Relaxed structures: Cmcm TiSi2(010) on R-3c GaF3(01-12)

2 cells of TiSi2(010) on 1 of GaF3(01-12), with [101] along [2-1-10]; the film is strained by +3.9% and −3.7% in the plane and +0.0% along its normal. The learned potential PET-MAD placed the film on the substrate, for up to three pairs of terminations. DFT then relaxed up to 6 Å on each side of the interface, with the rest of the substrate held and the rest of the film rigid, and the same atoms of each slab alone.

The interface (36 F, 12 Ga, 16 Si and 8 Ti atoms), relaxed in r2SCAN+rVV10:
72
Lattice="4.8291 0 0 0 5.2051 0 0 0 48" pbc="T T F"
F 1.796 4.509 6.746
F 4.035 0.238 8.022
F 3.488 2.786 7.964
Ga 2.459 4.38 8.355
Ga 4.826 1.753 8.694
F 1.561 0.807 8.96
F 0.973 3.287 8.97
F 3.027 4.224 10.22
F 4.108 1.61 10.379
F 1.517 2.462 11.585
F 0.891 5.069 11.579
Ga 2.425 4.059 12.025
Ga 0.007 1.45 12.102
F 3.293 0.453 12.542
F 3.95 3.056 12.542
F 0.657 1.268 13.827
F 1.757 3.871 13.827
F 3.293 2.083 15.112
F 3.95 4.686 15.112
Ga 0 1.087 15.593
Ga 2.415 3.69 15.593
F 1.536 0.091 16.074
F 0.879 2.693 16.074
F 4.172 0.906 17.359
F 3.072 3.508 17.359
F 1.536 1.721 18.644
F 0.879 4.324 18.644
Ga 0 0.725 19.125
Ga 2.415 3.327 19.125
F 3.95 2.331 19.605
F 3.293 4.934 19.605
F 0.657 0.543 20.89
F 1.757 3.146 20.89
F 3.293 1.359 22.175
F 3.95 3.961 22.175
Ga 0.002 0.368 22.609
Ga 2.428 2.959 22.704
F 0.878 1.965 23.094
F 1.516 4.569 23.128
F 4.086 0.276 24.342
F 3.026 2.785 24.509
F 1.553 0.975 25.54
F 0.792 3.508 25.49
Ga 0.056 5.166 25.954
Ga 2.261 2.631 26.362
F 3.399 4.268 26.595
F 4.204 1.445 27.037
F 1.043 4.806 27.538
Ti 3.479 1.815 28.976
Ti 1.105 4.362 29.346
Si 1.079 1.786 29.712
Si 3.521 4.395 29.728
Si 2.302 0.494 31.307
Si 4.683 3.054 31.323
Ti 4.705 0.486 31.934
Ti 2.282 3.058 31.935
Si 1.077 1.776 33.942
Si 3.491 1.783 33.907
Si 1.082 4.38 33.914
Si 3.496 4.383 33.927
Ti 2.286 0.478 35.897
Ti 4.7 3.081 35.897
Si 4.701 0.478 36.511
Si 2.286 3.08 36.511
Si 3.492 1.781 38.119
Si 1.078 4.383 38.119
Ti 1.079 1.778 38.626
Ti 3.494 4.38 38.626
Si 2.287 0.48 40.636
Si 4.702 3.083 40.636
Si 4.705 0.471 40.651
Si 2.291 3.074 40.651

The strained slab of Cmcm TiSi2(010) alone (16 Si and 8 Ti atoms), relaxed in r2SCAN+rVV10:
24
Lattice="4.8291 0 0 0 5.2051 0 0 0 25.6" pbc="T T F"
Si 0.853 2.273 6.69
Ti 0.84 4.877 7.005
Ti 3.268 2.255 7.067
Si 3.256 4.863 7.508
Si 1.939 1.069 8.915
Si 4.58 3.464 8.915
Ti 4.406 0.913 9.712
Ti 2.113 3.621 9.713
Si 0.845 2.267 11.681
Si 3.261 2.268 11.676
Si 0.846 4.871 11.663
Si 3.259 4.87 11.697
Ti 2.054 0.968 13.684
Ti 4.469 3.57 13.684
Si 4.469 0.967 14.297
Si 2.055 3.57 14.297
Si 3.261 2.27 15.906
Si 0.846 4.873 15.906
Ti 0.848 2.267 16.413
Ti 3.262 4.87 16.413
Si 2.056 0.969 18.423
Si 4.473 0.96 18.438
Si 2.059 3.563 18.438
Si 4.47 3.572 18.423

The interface (36 F, 12 Ga, 16 Si and 8 Ti atoms), relaxed in r2SCAN+rVV10:
72
Lattice="4.8291 0 0 0 5.2051 0 0 0 48" pbc="T T F"
F 1.796 4.509 6.889
F 3.488 2.786 8.107
F 4.035 0.238 8.165
Ga 2.459 4.38 8.498
Ga 4.826 1.753 8.836
F 1.561 0.807 9.102
F 0.973 3.287 9.113
F 3.027 4.224 10.362
F 4.108 1.61 10.521
F 1.517 2.462 11.727
F 0.891 5.069 11.722
Ga 0.007 1.45 12.244
Ga 2.425 4.059 12.168
F 3.293 0.453 12.685
F 3.95 3.056 12.685
F 0.657 1.268 13.97
F 1.757 3.871 13.97
F 3.293 2.083 15.255
F 3.95 4.686 15.255
Ga 0 1.087 15.736
Ga 2.415 3.69 15.736
F 1.536 0.091 16.216
F 0.879 2.693 16.216
F 4.172 0.906 17.501
F 3.072 3.508 17.501
F 1.536 1.721 18.787
F 0.879 4.324 18.787
Ga 0 0.725 19.267
Ga 2.415 3.327 19.267
F 3.95 2.331 19.748
F 3.293 4.934 19.748
F 0.657 0.543 21.033
F 1.757 3.146 21.033
F 3.293 1.359 22.318
F 3.95 3.961 22.318
Ga 0.002 0.362 22.765
Ga 2.425 2.96 22.826
F 0.879 1.962 23.248
F 1.527 4.565 23.258
F 4.114 0.182 24.5
F 3.053 2.78 24.623
F 1.569 0.947 25.658
F 0.887 3.551 25.679
Ga 0.068 5.152 26.159
Ga 2.346 2.534 26.42
F 3.995 1.475 26.851
F 3.476 4.124 26.868
F 1.059 4.994 27.811
Si 1.437 2.381 28.812
Si 3.706 4.949 29.615
Ti 3.794 2.354 29.835
Ti 1.301 4.974 29.809
Si 0.152 1.06 31.807
Si 2.564 1.062 31.798
Si 0.153 3.657 31.809
Si 2.561 3.654 31.793
Ti 3.773 4.96 33.838
Ti 1.36 2.358 33.861
Si 3.773 2.357 34.439
Si 1.359 4.959 34.439
Si 0.154 1.055 36.019
Si 2.568 3.658 36.019
Ti 2.568 1.054 36.587
Ti 0.153 3.656 36.587
Si 1.365 2.357 38.585
Si 3.779 2.36 38.596
Si 1.365 4.963 38.596
Si 3.779 4.959 38.585
Ti 0.151 1.052 40.553
Ti 2.566 3.654 40.553
Si 2.566 1.05 41.156
Si 0.151 3.653 41.156

The strained slab of Cmcm TiSi2(010) alone (16 Si and 8 Ti atoms), relaxed in r2SCAN+rVV10:
24
Lattice="4.8291 0 0 0 5.2051 0 0 0 25.6" pbc="T T F"
Si 1.367 2.321 6.97
Si 3.781 4.923 6.97
Ti 3.781 2.321 7.434
Ti 1.367 4.923 7.434
Si 0.159 1.02 9.411
Si 2.574 1.02 9.409
Si 0.16 3.623 9.409
Si 2.574 3.622 9.411
Ti 1.366 2.321 11.406
Ti 3.781 4.924 11.406
Si 3.78 2.321 12.016
Si 1.366 4.924 12.016
Si 0.161 1.02 13.596
Si 2.576 3.622 13.596
Ti 2.575 1.018 14.164
Ti 0.161 3.621 14.164
Si 1.372 2.321 16.161
Si 3.787 2.324 16.173
Si 1.372 4.927 16.173
Si 3.787 4.924 16.161
Ti 0.159 1.016 18.13
Ti 2.573 3.619 18.13
Si 2.573 1.015 18.733
Si 0.159 3.618 18.733

The interface (36 F, 12 Ga, 16 Si and 8 Ti atoms), relaxed in r2SCAN+rVV10:
72
Lattice="4.8291 0 0 0 5.2051 0 0 0 48" pbc="T T F"
F 1.796 4.509 6.74
F 4.035 0.238 8.016
F 3.488 2.786 7.958
Ga 2.459 4.38 8.349
Ga 4.826 1.753 8.687
F 1.561 0.807 8.953
F 0.973 3.287 8.964
F 3.027 4.224 10.213
F 4.108 1.61 10.372
F 1.517 2.462 11.578
F 0.891 5.069 11.573
Ga 2.425 4.059 12.019
Ga 0.007 1.45 12.095
F 3.293 0.453 12.536
F 3.95 3.056 12.536
F 0.657 1.268 13.821
F 1.757 3.871 13.821
F 3.293 2.083 15.106
F 3.95 4.686 15.106
Ga 0 1.087 15.587
Ga 2.415 3.69 15.587
F 1.536 0.091 16.067
F 0.879 2.693 16.067
F 4.172 0.906 17.352
F 3.072 3.508 17.352
F 1.536 1.721 18.637
F 0.879 4.324 18.637
Ga 0 0.725 19.118
Ga 2.415 3.327 19.118
F 3.95 2.331 19.599
F 3.293 4.934 19.599
F 0.657 0.543 20.884
F 1.757 3.146 20.884
F 3.293 1.359 22.169
F 3.95 3.961 22.169
Ga 0.002 0.363 22.605
Ga 2.421 2.961 22.686
F 0.875 1.959 23.105
F 1.515 4.566 23.127
F 4.089 0.193 24.332
F 3 2.797 24.49
F 1.498 1.035 25.614
F 0.858 3.606 25.632
Ga 4.812 0.007 26.005
Ga 2.326 2.603 26.348
F 3.933 1.541 26.652
F 3.384 4.195 26.674
F 0.998 5.004 27.696
Si 1.634 2.578 28.975
Si 1.404 0.241 29.334
Si 3.983 2.704 29.581
Si 3.762 0.171 29.652
Ti 0.353 4.116 31.405
Ti 2.729 1.558 31.563
Si 0.317 1.524 32.028
Si 2.77 4.154 31.991
Si 3.962 0.214 33.628
Si 1.544 2.837 33.623
Ti 1.546 0.222 34.227
Ti 3.961 2.825 34.227
Si 0.339 1.521 36.211
Si 2.754 1.525 36.209
Si 0.34 4.128 36.209
Si 2.753 4.124 36.211
Ti 3.957 0.223 38.165
Ti 1.543 2.826 38.165
Si 1.543 0.224 38.833
Si 3.958 2.827 38.833
Si 2.747 1.526 40.546
Si 0.332 4.128 40.546
Ti 0.334 1.527 40.741
Ti 2.749 4.129 40.741

The strained slab of Cmcm TiSi2(010) alone (16 Si and 8 Ti atoms), relaxed in r2SCAN+rVV10:
24
Lattice="4.8291 0 0 0 5.2051 0 0 0 25.6" pbc="T T F"
Si 0.787 0.181 7.12
Si 3.201 0.184 7.062
Si 0.787 2.785 7.064
Si 3.201 2.782 7.118
Ti 1.994 1.484 9.181
Ti 4.408 4.086 9.18
Si 4.409 1.484 9.655
Si 1.994 4.086 9.655
Si 3.201 0.182 11.285
Si 0.787 2.785 11.285
Ti 0.787 0.182 11.919
Ti 3.201 2.785 11.919
Si 1.995 1.485 13.902
Si 4.408 1.481 13.903
Si 1.994 4.084 13.903
Si 4.409 4.088 13.902
Ti 3.198 0.183 15.858
Ti 0.783 2.786 15.858
Si 0.783 0.185 16.526
Si 3.198 2.787 16.526
Si 1.987 1.486 18.239
Si 4.402 4.088 18.239
Ti 4.404 1.487 18.434
Ti 1.989 4.089 18.434
